Relaxed point defects in Nb2N4Be3 (P63/mmc)

Each is one defect in a periodic cell, named by the atoms that it adds and removes. Nearby atoms may have rearranged, and its site needn't be the most stable one. Unless it was free, the lattice is the bulk crystal's, which may come from another functional.

One N vacancy (Be36N47Nb24, charge -1, atomic moments summing to 1.7 μB), loosely relaxed in r2SCAN:
107
Lattice="8.8408 5.1042 0 0 10.2084 0 0 0 10.2628" pbc="T T T"
Be 2.94 3.294 0.55
Be 1.376 5.999 0.549
Be 7.28 6.018 0.549
Be 5.904 8.399 0.549
Be 4.328 11.112 0.549
Be 1.564 0.911 0.55
Be 4.514 6.008 0.551
Be 0.001 8.399 0.551
Be 7.466 11.104 0.55
N 0 1.656 1.091
N 1.513 4.275 1.09
N 4.377 4.284 1.127
N 2.95 6.749 1.125
N 1.424 9.382 1.126
N 4.466 9.389 1.124
N 7.329 9.379 1.092
N 5.891 11.854 1.125
N 7.42 14.489 1.124
N 2.948 1.701 1.153
N 5.893 6.807 1.152
N 8.84 11.91 1.153
Nb 0 0.004 2.561
Nb 1.432 2.573 2.556
Nb 0 5.057 2.557
Nb 2.944 5.103 2.56
Nb 5.905 5.065 2.563
Nb 1.511 7.677 2.563
Nb 4.387 7.68 2.562
Nb 7.411 7.677 2.557
Nb 2.944 10.168 2.563
Nb 5.896 10.206 2.56
Nb 4.455 12.779 2.563
Nb 7.331 12.784 2.563
N 0.001 1.652 4.013
N 2.943 1.704 3.971
N 1.518 4.279 4.01
N 4.374 4.284 3.999
N 2.951 6.748 4
N 0 6.804 3.97
N 5.897 6.808 3.972
N 1.424 9.385 4.002
N 4.47 9.389 4.001
N 7.325 9.383 4.009
N 5.892 11.853 3.999
N 7.422 14.49 4.003
Be 1.559 0.913 4.581
Be 2.937 3.299 4.578
Be 1.378 5.999 4.578
Be 4.515 6.011 4.573
Be 7.282 6.018 4.582
Be 0 8.398 4.575
Be 5.905 8.405 4.578
Be 4.325 11.115 4.575
Be 7.463 11.102 4.576
Be 0.001 1.816 5.716
Be 1.376 4.198 5.713
Be 4.506 4.201 5.683
Be 7.282 4.21 5.689
Be 2.944 6.904 5.686
Be 1.563 9.311 5.686
Be 4.339 9.304 5.686
Be 7.466 9.301 5.713
Be 5.9 12.009 5.685
N 2.959 3.474 6.242
N 1.539 5.932 6.241
N 4.374 5.929 6.245
N 7.423 5.911 6.245
N 0 8.56 6.247
N 5.884 8.581 6.242
N 1.417 11.015 6.244
N 4.465 11.034 6.247
N 7.299 11.033 6.24
N 0.001 3.405 6.347
N 5.895 3.404 6.278
N 2.948 8.507 6.278
Nb 1.526 2.525 7.743
Nb 4.389 2.537 7.694
Nb 2.948 5.106 7.692
Nb 0.002 5.168 7.746
Nb 5.897 5.152 7.695
Nb 1.44 7.637 7.694
Nb 4.458 7.637 7.692
Nb 7.321 7.63 7.745
Nb 0.003 10.209 7.692
Nb 5.895 10.212 7.69
Nb 2.944 10.254 7.694
Nb 7.403 12.738 7.692
N 4.37 5.923 9.143
N 7.401 5.895 9.149
N 1.542 5.957 9.149
N 2.948 8.504 9.105
N 0.002 8.564 9.143
N 5.86 8.565 9.149
N 4.473 11.029 9.14
N 5.898 13.612 9.105
N 2.987 3.459 9.15
N 1.443 10.998 9.151
N 7.299 11.059 9.15
Be 0.002 1.727 9.638
Be 1.453 4.24 9.638
Be 7.389 9.346 9.637
Be 4.516 4.197 9.705
Be 7.275 4.203 9.703
Be 2.945 6.912 9.703
Be 1.57 9.304 9.705
Be 4.329 9.299 9.703
Be 5.899 12.019 9.704

One N vacancy (Be36N47Nb24, charge -3), loosely relaxed in r2SCAN:
107
Lattice="8.8408 5.1042 0 0 10.2084 0 0 0 10.2628" pbc="T T T"
Be 1.553 0.917 0.539
Be 2.932 3.303 0.539
Be 1.377 5.989 0.536
Be 4.52 6.013 0.549
Be 7.292 6.025 0.537
Be 0.001 8.394 0.549
Be 5.913 8.407 0.538
Be 4.322 11.118 0.547
Be 7.466 11.093 0.538
N 0 1.656 1.086
N 1.515 4.28 1.085
N 4.379 4.291 1.131
N 2.958 6.75 1.128
N 0 6.798 1.149
N 5.901 6.812 1.149
N 1.421 9.378 1.131
N 4.464 9.395 1.127
N 7.329 9.381 1.088
N 5.885 11.855 1.128
N 7.423 14.484 1.127
N 2.942 1.706 1.154
Nb 1.43 2.579 2.555
Nb 4.454 2.577 2.56
Nb 0.002 5.053 2.557
Nb 2.947 5.107 2.559
Nb 5.906 5.064 2.56
Nb 8.835 5.105 2.559
Nb 1.517 7.668 2.56
Nb 4.388 7.685 2.561
Nb 7.411 7.681 2.557
Nb 2.946 10.165 2.56
Nb 5.891 10.207 2.56
Nb 7.329 12.78 2.56
N 0 1.648 4.017
N 2.94 1.705 3.967
N 1.52 4.28 4.018
N 4.378 4.289 3.993
N 2.959 6.748 3.993
N 0 6.798 3.968
N 5.9 6.81 3.969
N 1.42 9.378 3.992
N 4.466 9.394 3.995
N 7.323 9.383 4.017
N 5.885 11.852 3.994
N 7.423 14.481 3.994
Be 1.557 0.913 4.585
Be 2.936 3.299 4.586
Be 1.379 5.996 4.586
Be 4.521 6.013 4.572
Be 7.285 6.017 4.586
Be -0.001 8.392 4.572
Be 5.908 8.407 4.585
Be 4.319 11.117 4.576
Be 7.461 11.098 4.584
Be 1.384 4.203 5.741
Be 4.502 4.209 5.688
Be 7.29 4.211 5.692
Be 2.947 6.893 5.692
Be 8.84 6.908 5.742
Be 1.554 9.31 5.687
Be 4.345 9.308 5.692
Be 7.456 9.307 5.744
Be 5.898 12.001 5.691
N 2.977 3.485 6.227
N 1.561 5.939 6.227
N 4.381 5.933 6.232
N 7.425 5.886 6.227
N 0 8.552 6.232
N 5.867 8.597 6.227
N 1.416 10.992 6.227
N 4.459 11.037 6.234
N 7.277 11.038 6.226
N 5.895 3.403 6.267
N 2.948 8.506 6.267
N 0 3.403 6.362
Nb 4.381 2.54 7.69
Nb 2.956 5.101 7.694
Nb 5.9 5.147 7.694
Nb 1.444 7.632 7.695
Nb 4.466 7.641 7.691
Nb 0.007 10.205 7.693
Nb 5.886 10.215 7.69
Nb 2.938 10.252 7.691
Nb 7.4 12.732 7.689
Nb 1.524 2.527 7.784
Nb 0.002 5.157 7.793
Nb 7.321 7.627 7.789
N 5.898 3.405 9.112
N 2.95 8.505 9.112
N 4.466 11.035 9.15
N 3.01 3.47 9.161
N 4.376 5.927 9.154
N 7.398 5.871 9.158
N 1.564 5.974 9.157
N 0.003 8.562 9.153
N 5.838 8.579 9.158
N 1.446 10.975 9.161
N 7.277 11.073 9.159
Be 0.003 1.799 9.616
Be 1.393 4.204 9.615
Be 7.433 9.32 9.614
Be 4.512 4.203 9.699
Be 7.282 4.205 9.696
Be 2.949 6.907 9.696
Be 1.565 9.306 9.699
Be 4.332 9.306 9.698
Be 5.897 12.017 9.699

One N vacancy (Be36N47Nb24, charge -2, atomic moments summing to 0.8 μB), loosely relaxed in r2SCAN:
107
Lattice="8.8408 5.1042 0 0 10.2084 0 0 0 10.2628" pbc="T T T"
Be 1.566 0.905 0.547
Be 2.939 3.296 0.544
Be 1.365 5.978 0.534
Be 4.516 6.011 0.546
Be 7.296 6.035 0.536
Be 0 8.396 0.546
Be 5.907 8.409 0.548
Be 4.325 11.115 0.55
Be 7.458 11.105 0.55
N 0.006 1.657 1.091
N 1.51 4.27 1.089
N 4.377 4.287 1.126
N 2.95 6.746 1.122
N 5.897 6.811 1.148
N 1.425 9.377 1.127
N 4.464 9.392 1.127
N 7.326 9.384 1.096
N 5.886 11.858 1.128
N 8.838 11.906 1.15
N 7.422 14.489 1.121
N 2.946 1.702 1.157
Nb 0 0.002 2.559
Nb 1.433 2.575 2.558
Nb 4.456 2.577 2.563
Nb 0.001 5.056 2.558
Nb 2.942 5.105 2.559
Nb 5.904 5.062 2.559
Nb 1.513 7.668 2.559
Nb 4.383 7.68 2.56
Nb 7.414 7.682 2.557
Nb 2.946 10.167 2.564
Nb 5.898 10.209 2.563
Nb 7.333 12.783 2.561
N 0.002 1.652 4.015
N 2.943 1.705 3.969
N 1.518 4.279 4.015
N 4.377 4.289 3.997
N 2.955 6.747 3.998
N 0.001 6.803 3.97
N 5.898 6.808 3.969
N 1.425 9.379 3.997
N 4.469 9.389 3.998
N 7.326 9.384 4.015
N 5.892 11.856 3.998
N 7.423 14.486 3.997
Be 1.558 0.914 4.583
Be 2.935 3.3 4.584
Be 1.378 5.997 4.585
Be 4.518 6.012 4.575
Be 7.284 6.019 4.583
Be 0.001 8.397 4.575
Be 5.907 8.404 4.581
Be 4.323 11.117 4.575
Be 7.464 11.102 4.581
Be 1.376 4.207 5.731
Be 4.505 4.206 5.689
Be 7.29 4.219 5.691
Be 2.943 6.892 5.694
Be 8.829 6.915 5.73
Be 1.562 9.309 5.687
Be 4.345 9.302 5.688
Be 7.459 9.301 5.728
Be 5.904 12.01 5.687
N 2.974 3.481 6.234
N 1.549 5.933 6.236
N 4.377 5.93 6.246
N 7.428 5.902 6.233
N 0.001 8.559 6.243
N 5.878 8.583 6.234
N 1.422 10.998 6.233
N 4.464 11.036 6.234
N 7.296 11.042 6.235
N 5.9 3.409 6.276
N 2.95 8.502 6.276
N 8.837 8.509 6.359
Nb 1.534 2.506 7.743
Nb 2.941 5.086 7.697
Nb 5.906 5.155 7.694
Nb 1.433 7.626 7.692
Nb 4.468 7.641 7.695
Nb 0.02 10.212 7.693
Nb 2.95 10.244 7.691
Nb 5.882 10.226 7.686
Nb 4.389 12.74 7.69
Nb 7.405 12.734 7.694
Nb 7.327 7.659 7.782
Nb 8.808 10.252 7.773
N 5.899 3.411 9.105
N 4.369 5.924 9.144
N 7.408 5.903 9.149
N 1.534 5.952 9.148
N 2.947 8.497 9.106
N 0.002 8.565 9.144
N 4.465 11.035 9.147
N 3.001 3.457 9.155
N 5.848 8.583 9.158
N 1.454 10.976 9.156
N 7.277 11.072 9.158
Be 0.048 1.777 9.628
Be 1.404 4.171 9.627
Be 7.384 9.362 9.63
Be 4.51 4.199 9.697
Be 7.28 4.216 9.696
Be 2.936 6.9 9.695
Be 1.569 9.303 9.698
Be 4.328 9.301 9.701
Be 5.895 12.023 9.702

One interstitial Be atom (Be37N48Nb24, charge +2), loosely relaxed in r2SCAN:
109
Lattice="8.8408 5.1042 0 0 10.2084 0 0 0 10.2628" pbc="T T T"
Be 2.908 3.258 0.539
Be 4.525 6.057 0.54
Be 7.26 6.058 0.539
Be 0.036 8.362 0.539
Be 4.275 11.097 0.539
Be 7.509 11.098 0.539
Be 1.546 0.892 0.56
Be 5.892 3.402 0.63
Be 1.398 5.997 0.561
Be 5.893 8.42 0.56
N 4.443 4.24 1.074
N 7.34 4.238 1.074
N 1.542 4.274 1.126
N 2.962 6.734 1.126
N 8.822 6.733 1.125
N 1.402 9.377 1.126
N 4.473 9.408 1.125
N 7.314 9.407 1.126
N 5.893 11.939 1.074
N 2.933 1.694 1.166
N 0.009 6.799 1.165
N 5.892 6.818 1.166
Nb 1.428 2.565 2.568
Nb 0.008 5.059 2.568
Nb 2.961 5.093 2.566
Nb 5.891 5.091 2.613
Nb 8.821 5.092 2.566
Nb 1.515 7.669 2.567
Nb 4.384 7.683 2.568
Nb 7.403 7.684 2.567
Nb 2.936 10.16 2.568
Nb 5.895 10.23 2.566
Nb 4.428 12.764 2.612
Nb 7.353 12.767 2.614
N 2.937 1.696 3.981
N 1.532 4.279 4.001
N 4.372 4.279 4.019
N 7.415 4.281 4.02
N 2.952 6.739 4.001
N 8.834 6.739 4.001
N 0.006 6.8 3.982
N 5.892 6.814 3.981
N 1.414 9.383 4.001
N 4.473 9.395 4.002
N 7.314 9.393 4.001
N 5.893 11.853 4.021
Be 1.556 0.899 4.574
Be 2.935 3.293 4.592
Be 1.385 6.004 4.575
Be 4.508 6.017 4.591
Be 7.275 6.019 4.593
Be 0.007 8.398 4.591
Be 5.892 8.408 4.574
Be 4.318 11.104 4.593
Be 7.464 11.104 4.592
Be 0.005 1.811 5.683
Be 1.373 4.201 5.683
Be 4.515 4.197 5.694
Be 7.271 4.198 5.695
Be 2.94 6.916 5.682
Be 1.573 9.305 5.681
Be 4.326 9.296 5.683
Be 7.461 9.295 5.681
Be 5.892 12.018 5.695
N 1.424 0.822 6.246
N 1.518 5.927 6.246
N 5.892 8.561 6.246
N 5.893 3.402 6.309
N 2.945 3.463 6.258
N 4.366 5.924 6.257
N 7.415 5.924 6.259
N 2.946 8.506 6.28
N 8.84 8.505 6.28
N 4.47 11.03 6.259
N 7.312 11.029 6.258
N 8.837 13.671 6.258
Nb 0.012 0.008 7.681
Nb 1.511 2.531 7.691
Nb 4.373 2.525 7.701
Nb 2.931 5.114 7.681
Nb 5.89 5.156 7.701
Nb 1.435 7.637 7.692
Nb 4.455 7.63 7.692
Nb 7.329 7.634 7.691
Nb 2.947 10.25 7.691
Nb 5.893 10.191 7.681
Nb 8.837 10.25 7.692
Nb 7.41 12.733 7.7
N 0 3.401 9.104
N 2.93 3.463 9.136
N 1.521 5.926 9.14
N 4.358 5.937 9.137
N 7.427 5.938 9.135
N 2.947 8.506 9.104
N 0.016 8.567 9.136
N 5.894 8.562 9.14
N 1.425 11.029 9.14
N 4.464 11.013 9.135
N 7.322 11.013 9.136
N 5.894 13.61 9.19
Be 4.373 4.279 9.606
Be 7.411 4.279 9.604
Be 5.893 11.857 9.604
Be 0.012 1.814 9.702
Be 1.367 4.207 9.702
Be 2.933 6.919 9.703
Be 1.579 9.31 9.703
Be 4.328 9.288 9.702
Be 7.459 9.288 9.703

One interstitial Be atom (Be37N48Nb24, charge -2), loosely relaxed in r2SCAN:
109
Lattice="8.8408 5.1042 0 0 10.2084 0 0 0 10.2628" pbc="T T T"
Be 1.367 6.008 0.584
Be 4.497 6.009 0.588
Be 7.257 5.998 0.584
Be 5.889 8.396 0.591
Be 7.446 11.095 0.59
Be 8.818 13.495 0.59
Be 2.936 3.449 0.706
Be 1.415 11.021 0.703
Be 4.447 11.026 0.695
N 1.509 4.29 1.148
N 2.937 6.74 1.14
N 8.814 6.733 1.146
N 7.311 9.374 1.146
N 2.939 11.898 1.112
N 7.409 14.482 1.14
N 4.372 4.29 1.155
N 5.883 6.797 1.174
N 1.405 9.357 1.154
N 4.472 9.364 1.152
N 5.9 11.838 1.15
N 8.828 11.9 1.175
Nb 1.411 2.57 2.585
Nb 4.466 2.578 2.589
Nb 2.935 5.116 2.606
Nb 5.881 5.053 2.597
Nb 1.495 7.671 2.599
Nb 4.38 7.677 2.599
Nb 7.396 7.67 2.594
Nb 2.932 10.131 2.591
Nb 5.894 10.193 2.611
Nb 8.825 10.152 2.595
Nb 7.318 12.77 2.599
Nb 8.822 15.296 2.61
N 1.509 4.284 4.035
N 4.365 4.28 4.032
N 2.935 6.742 4.05
N 8.82 6.737 4.038
N 5.884 6.798 4.019
N 1.41 9.368 4.036
N 4.464 9.377 4.04
N 7.308 9.376 4.048
N 5.886 11.84 4.039
N 2.935 11.901 3.976
N 8.827 11.898 4.018
N 7.404 14.482 4.05
Be 2.936 3.297 4.564
Be 1.371 6.003 4.602
Be 4.501 6.006 4.603
Be 7.263 5.996 4.602
Be 5.886 8.395 4.601
Be 1.547 11.1 4.57
Be 4.312 11.106 4.588
Be 7.447 11.097 4.602
Be 8.825 13.493 4.602
Be 1.368 4.195 5.706
Be 4.491 4.203 5.705
Be 2.936 6.891 5.725
Be 8.825 6.902 5.709
Be 1.539 9.298 5.707
Be 4.321 9.3 5.711
Be 7.434 9.302 5.724
Be 5.88 12.002 5.712
Be 7.274 14.406 5.724
N 1.399 0.81 6.215
N 2.931 3.465 6.207
N 4.453 11.025 6.242
N 5.888 3.41 6.283
N 1.505 5.917 6.279
N 4.348 5.914 6.269
N 7.404 5.921 6.279
N 2.925 8.485 6.283
N 8.811 8.508 6.287
N 5.876 8.566 6.267
N 7.293 11.02 6.27
N 8.827 13.668 6.268
Nb 1.533 2.508 7.636
Nb 4.355 2.56 7.663
Nb 2.931 5.066 7.72
Nb 5.889 5.154 7.721
Nb 1.415 7.616 7.721
Nb 4.449 7.641 7.723
Nb 7.305 7.626 7.72
Nb 0.01 10.209 7.719
Nb 2.899 10.225 7.668
Nb 5.86 10.206 7.724
Nb 8.823 10.249 7.719
Nb 7.385 12.72 7.722
N 5.878 3.403 9.145
N 2.925 8.493 9.147
N 8.83 8.498 9.135
N 1.508 5.903 9.175
N 4.345 5.9 9.183
N 7.417 5.926 9.174
N 5.87 8.578 9.189
N 7.279 11.019 9.186
N 8.836 13.677 9.184
N 2.937 3.375 9.281
N 1.479 11.055 9.276
N 4.375 11.065 9.264
Be 2.931 1.694 9.667
Be 1.349 4.181 9.733
Be 4.525 4.194 9.747
Be 2.935 6.88 9.72
Be 8.83 6.924 9.73
Be 1.563 9.27 9.746
Be 4.302 9.281 9.735
Be 7.438 9.3 9.726
Be 5.884 12.026 9.733
Be 7.282 14.41 9.721

One interstitial Be atom (Be37N48Nb24, charge -4), loosely relaxed in r2SCAN:
109
Lattice="8.8408 5.1042 0 0 10.2084 0 0 0 10.2628" pbc="T T T"
Be 2.937 3.486 0.526
Be 1.373 6.016 0.533
Be 4.503 6.009 0.538
Be 7.304 6.006 0.552
Be 5.888 8.404 0.556
Be 7.42 11.108 0.556
Be 8.831 13.504 0.556
Be 1.633 11.042 0.689
Be 4.215 11.036 0.693
N 2.94 1.986 1.01
N 1.503 4.359 1.043
N 7.417 4.288 1.096
N 4.387 4.353 1.061
N 2.943 6.71 1.056
N 8.816 6.735 1.115
N 5.926 6.781 1.097
N 1.35 9.301 1.082
N 4.53 9.312 1.079
N 7.312 9.393 1.104
N 5.907 11.843 1.116
N 8.794 11.887 1.097
Be 2.902 11.445 2.322
Nb 1.334 2.748 2.53
Nb 4.554 2.722 2.526
Nb 1.413 7.599 2.547
Nb 4.44 7.6 2.532
Nb 0.012 5.074 2.566
Nb 2.934 5.119 2.563
Nb 5.892 5.069 2.561
Nb 7.385 7.676 2.567
Nb 5.883 10.203 2.564
Nb 7.308 12.784 2.572
Nb 8.836 15.301 2.566
Nb 2.946 9.531 2.784
N 2.944 1.721 3.934
N 4.37 4.305 4.047
N 7.409 4.298 4.041
N 8.83 6.742 4.012
N 5.9 6.795 4.018
N 7.319 9.397 4.029
N 5.889 11.845 4.024
N 8.816 11.897 4.028
N 1.52 4.307 4.067
N 2.94 6.702 4.069
N 1.303 9.352 4.128
N 4.582 9.368 4.126
Be 2.941 3.312 4.546
Be 1.548 11.098 4.525
Be 4.345 11.105 4.535
Be 1.397 5.998 4.581
Be 4.482 6.001 4.57
Be 7.283 5.992 4.569
Be 5.892 8.4 4.6
Be 7.434 11.099 4.565
Be 8.83 13.5 4.602
Be 0.01 1.81 5.678
Be 1.39 4.207 5.709
Be 4.503 4.206 5.696
Be 7.268 4.202 5.697
Be 2.942 6.932 5.684
Be 1.52 9.319 5.736
Be 4.36 9.325 5.732
Be 7.463 9.309 5.689
Be 5.881 12.018 5.686
N 1.419 0.833 6.249
N 2.947 3.465 6.24
N 0.001 3.403 6.286
N 5.886 3.402 6.284
N 1.509 5.939 6.27
N 4.377 5.938 6.263
N 7.422 5.932 6.262
N 2.943 8.519 6.295
N 5.924 8.557 6.291
N 4.464 11.042 6.255
N 7.301 11.028 6.257
N 8.804 13.662 6.292
Nb 1.521 2.543 7.7
Nb 4.367 2.55 7.701
Nb 2.947 5.124 7.676
Nb 8.833 5.105 7.71
Nb 5.891 5.156 7.691
Nb 1.424 7.643 7.698
Nb 4.464 7.642 7.697
Nb 7.344 7.634 7.708
Nb 5.893 10.213 7.708
Nb 2.941 10.258 7.709
Nb 8.829 10.26 7.693
Nb 7.391 12.732 7.711
N 0.004 3.4 9.115
N 5.883 3.4 9.116
N 2.947 3.526 9.104
N 1.51 5.946 9.109
N 4.374 5.942 9.112
N 7.418 5.924 9.133
N 2.945 8.513 9.109
N 5.91 8.559 9.126
N 7.302 11.022 9.136
N 8.818 13.663 9.125
N 1.43 11.023 9.178
N 4.451 11.026 9.171
Be 0.065 1.798 9.735
Be 1.368 4.235 9.664
Be 4.523 4.227 9.674
Be 7.267 4.201 9.707
Be 2.941 6.918 9.7
Be 1.548 9.302 9.719
Be 4.342 9.311 9.713
Be 7.464 9.304 9.714
Be 5.817 12.001 9.736

One interstitial Be atom (Be37N48Nb24, charge +1, atomic moments summing to 0.9 μB), loosely relaxed in r2SCAN:
109
Lattice="8.8408 5.1042 0 0 10.2084 0 0 0 10.2628" pbc="T T T"
Be 2.915 3.265 0.54
Be 4.522 6.048 0.54
Be 7.256 6.05 0.541
Be 0.03 8.365 0.543
Be 4.281 11.105 0.54
Be 7.503 11.102 0.542
Be 1.547 0.894 0.563
Be 5.889 3.404 0.625
Be 1.4 5.996 0.559
Be 5.892 8.419 0.562
N 4.441 4.24 1.053
N 1.543 4.275 1.116
N 2.962 6.733 1.116
N 8.823 6.733 1.122
N 1.405 9.377 1.122
N 4.474 9.406 1.12
N 7.315 9.405 1.122
N 5.896 11.936 1.06
N 7.344 14.445 1.059
N 2.937 1.698 1.162
N 0.012 6.797 1.153
N 5.89 6.813 1.162
Nb 1.429 2.571 2.571
Nb 4.436 2.578 2.618
Nb 0.013 5.057 2.567
Nb 2.96 5.093 2.568
Nb 5.876 5.073 2.618
Nb 1.517 7.665 2.568
Nb 4.381 7.684 2.571
Nb 7.402 7.682 2.57
Nb 2.943 10.16 2.57
Nb 5.891 10.227 2.569
Nb 7.36 12.763 2.605
Nb 8.819 15.298 2.569
N 1.531 4.279 4.01
N 4.368 4.282 4.039
N 7.415 4.281 4.031
N 2.952 6.741 4.009
N 8.836 6.74 4.004
N 0.008 6.798 3.991
N 5.893 6.814 3.988
N 1.418 9.384 4.004
N 4.474 9.392 4.006
N 7.315 9.39 4.004
N 2.938 11.903 3.988
N 5.892 11.852 4.031
Be 1.556 0.899 4.572
Be 2.937 3.297 4.591
Be 1.389 6.001 4.573
Be 4.505 6.013 4.591
Be 7.275 6.012 4.59
Be 0.006 8.398 4.588
Be 5.891 8.408 4.574
Be 4.323 11.108 4.591
Be 7.463 11.105 4.589
Be 0.005 1.811 5.685
Be 1.375 4.203 5.687
Be 4.509 4.2 5.705
Be 7.271 4.198 5.699
Be 2.94 6.914 5.687
Be 1.569 9.302 5.683
Be 4.327 9.297 5.687
Be 7.462 9.3 5.683
Be 5.892 12.019 5.7
N 1.422 0.823 6.245
N 1.519 5.927 6.246
N 5.891 8.562 6.247
N 5.891 3.403 6.307
N 2.944 3.46 6.258
N 4.367 5.927 6.258
N 7.415 5.927 6.258
N 2.946 8.507 6.281
N 8.84 8.505 6.281
N 0 8.566 6.252
N 4.467 11.028 6.259
N 7.315 11.026 6.253
Nb 1.515 2.531 7.692
Nb 4.369 2.53 7.703
Nb 2.932 5.11 7.68
Nb 5.886 5.157 7.703
Nb 1.431 7.634 7.692
Nb 4.458 7.63 7.691
Nb 7.328 7.635 7.691
Nb 0.011 10.212 7.68
Nb 5.894 10.196 7.68
Nb 2.944 10.251 7.691
Nb 8.838 10.254 7.692
Nb 7.413 12.732 7.698
N 1.422 0.821 9.144
N -0.001 3.401 9.105
N 2.928 3.463 9.136
N 1.52 5.927 9.139
N 4.357 5.939 9.136
N 7.425 5.939 9.135
N 2.947 8.506 9.105
N 0.016 8.567 9.137
N 5.893 8.564 9.142
N 4.462 11.014 9.135
N 7.322 11.012 9.137
N 5.894 13.61 9.186
Be 4.373 4.279 9.595
Be 5.895 11.858 9.6
Be 7.411 14.484 9.6
Be 0.01 1.812 9.702
Be 1.37 4.207 9.699
Be 2.934 6.916 9.699
Be 1.577 9.309 9.703
Be 4.328 9.291 9.7
Be 7.459 9.29 9.703

One interstitial Be atom (Be37N48Nb24, charge -1, atomic moments summing to 0.9 μB), loosely relaxed in r2SCAN:
109
Lattice="8.8408 5.1042 0 0 10.2084 0 0 0 10.2628" pbc="T T T"
Be 1.366 6.01 0.585
Be 4.496 6.006 0.589
Be 7.257 5.998 0.584
Be 5.889 8.391 0.588
Be 7.448 11.099 0.59
Be 8.819 13.496 0.591
Be 2.934 3.442 0.704
Be 1.423 11.024 0.695
Be 4.441 11.025 0.694
N 2.935 6.737 1.142
N 8.812 6.736 1.149
N 7.309 9.373 1.146
N 5.899 11.838 1.148
N 2.935 11.896 1.103
N 7.407 14.483 1.142
N 1.504 4.289 1.151
N 4.372 4.289 1.153
N 5.881 6.796 1.178
N 1.405 9.358 1.157
N 4.469 9.359 1.154
N 8.828 11.901 1.178
Nb 1.418 2.572 2.586
Nb 4.457 2.575 2.585
Nb 5.879 5.05 2.598
Nb 2.937 5.106 2.607
Nb 1.497 7.667 2.6
Nb 4.373 7.671 2.599
Nb 7.392 7.669 2.597
Nb 2.936 10.14 2.595
Nb 5.892 10.191 2.609
Nb 8.832 10.157 2.595
Nb 7.317 12.771 2.598
Nb 8.818 15.296 2.61
N 1.508 4.281 4.034
N 4.364 4.28 4.032
N 7.405 4.275 4.047
N 2.934 6.74 4.048
N 8.826 6.737 4.038
N 5.882 6.797 4.015
N 1.412 9.374 4.037
N 4.464 9.375 4.039
N 7.306 9.375 4.045
N 5.883 11.839 4.039
N 2.937 11.902 3.982
N 8.826 11.899 4.016
Be 1.552 0.897 4.586
Be 2.938 3.301 4.565
Be 1.37 6.003 4.602
Be 4.498 6.002 4.602
Be 7.258 5.996 4.602
Be 5.884 8.392 4.604
Be 4.318 11.108 4.588
Be 7.448 11.101 4.601
Be 8.823 13.493 4.6
Be 1.367 4.2 5.701
Be 4.496 4.202 5.705
Be 2.933 6.892 5.721
Be 8.82 6.902 5.709
Be 1.54 9.292 5.707
Be 4.322 9.297 5.709
Be 7.437 9.305 5.72
Be 5.886 12.008 5.708
Be 7.271 14.404 5.719
N 1.403 0.814 6.246
N 2.931 3.467 6.215
N 4.451 11.024 6.249
N 5.891 3.408 6.285
N 1.508 5.915 6.279
N 4.35 5.913 6.275
N 7.404 5.923 6.281
N 2.929 8.486 6.293
N 8.808 8.507 6.291
N 5.873 8.565 6.277
N 7.293 11.021 6.273
N 8.829 13.67 6.27
Nb 1.528 2.55 7.645
Nb 4.351 2.56 7.655
Nb 2.935 5.065 7.722
Nb 5.884 5.155 7.72
Nb 1.413 7.613 7.722
Nb 4.45 7.622 7.723
Nb 7.305 7.626 7.72
Nb 2.92 10.214 7.678
Nb 5.865 10.217 7.722
Nb 8.822 10.252 7.719
Nb 7.391 12.721 7.721
Nb 8.839 15.31 7.722
N 5.876 3.397 9.134
N 2.931 8.492 9.141
N 8.831 8.502 9.128
N 1.51 5.9 9.174
N 4.349 5.898 9.177
N 7.417 5.927 9.171
N 5.869 8.576 9.178
N 7.283 11.022 9.18
N 8.836 13.677 9.181
N 2.934 3.378 9.267
N 1.475 11.054 9.258
N 4.38 11.055 9.253
Be 2.932 1.695 9.658
Be 1.344 4.19 9.74
Be 4.529 4.191 9.746
Be 2.933 6.88 9.725
Be 8.827 6.927 9.73
Be 1.564 9.269 9.745
Be 4.304 9.273 9.741
Be 7.438 9.304 9.726
Be 5.887 12.028 9.733
Be 7.276 14.408 9.724
